Relaxed point defects in NiAs2O4 (P42/mbc)

Each is one defect in a periodic cell, named by the atoms that it adds and removes. Nearby atoms may have rearranged, and its site needn't be the most stable one. Unless it was free, the lattice is the bulk crystal's, which may come from another functional.

One Ni vacancy (As24Ni11O48, net moment 3.9 μB), relaxed in r2SCAN+U:
83
Lattice="0 8.263 5.6419 8.263 0 5.6419 16.5259 16.5259 5.6419" pbc="T T T"
O 1.558 2.579 1.41
As 2.688 2.592 2.799
As 5.531 5.649 2.828
O 5.596 1.53 4.216
O 2.605 6.802 4.248
O 9.772 10.889 4.231
Ni 8.266 4.133 4.339
O 6.706 5.605 4.256
O 7.45 2.905 5.603
O 9.079 5.367 5.597
O 5.023 7.185 5.63
O 3.256 9.372 5.634
O 11.497 9.379 5.64
As 9.792 9.682 5.65
As 15.013 15.131 5.635
As 5.749 2.766 5.654
As 10.78 5.506 5.656
As 6.73 6.824 5.666
As 5.659 10.987 5.652
O 7.37 11.292 5.658
Ni 12.384 8.249 7.048
O 13.928 9.782 7.031
O 15.039 13.91 7.038
O 6.701 5.694 7.053
O 10.86 6.738 7.051
Ni 4.13 8.268 7.052
O 5.657 9.796 7.072
O 9.781 10.903 7.054
Ni 8.264 12.393 7.082
O 10.879 14.997 7.073
Ni 12.41 16.54 7.057
As 9.633 6.649 8.45
As 15.121 9.795 8.45
O 15.425 11.506 8.441
O 17.633 13.291 8.446
As 15.155 18.146 8.448
O 9.49 4.949 8.502
O 5.213 7.375 8.474
O 13.511 7.359 8.458
O 11.281 9.179 8.453
As 6.844 9.782 8.515
As 10.999 10.885 8.465
O 7.206 11.501 8.534
O 9.329 13.284 8.531
As 13.821 13.927 8.451
As 9.686 15.004 8.512
As 17.937 15.002 8.453
O 13.541 15.633 8.455
O 11.281 17.428 8.465
O 19.552 17.405 8.471
O 15.293 19.847 8.51
O 10.941 14.994 9.847
O 17.995 19.1 9.85
Ni 16.527 20.66 9.766
Ni 12.391 8.273 9.863
O 13.913 9.791 9.864
O 9.825 10.929 9.897
Ni 16.528 12.397 9.873
O 15.025 13.9 9.873
O 19.134 15.011 9.882
Ni 12.41 16.513 9.873
Ni 20.651 16.533 9.883
O 13.931 17.982 9.899
As 13.92 19.238 11.234
O 15.641 19.597 11.215
O 17.423 21.718 11.211
As 19.142 22.08 11.231
As 9.807 9.712 11.305
O 17.418 13.499 11.305
As 19.129 13.803 11.297
As 14.998 15.103 11.295
O 13.292 15.384 11.291
O 21.566 15.414 11.289
O 19.745 17.644 11.294
As 18.039 17.926 11.281
O 15.014 13.886 12.708
O 22.184 18.067 12.697
O 18.021 19.144 12.692
Ni 16.531 20.661 12.665
O 19.127 23.268 12.675
As 19.242 19.132 14.096
As 22.097 22.194 14.082
O 23.319 22.22 15.491
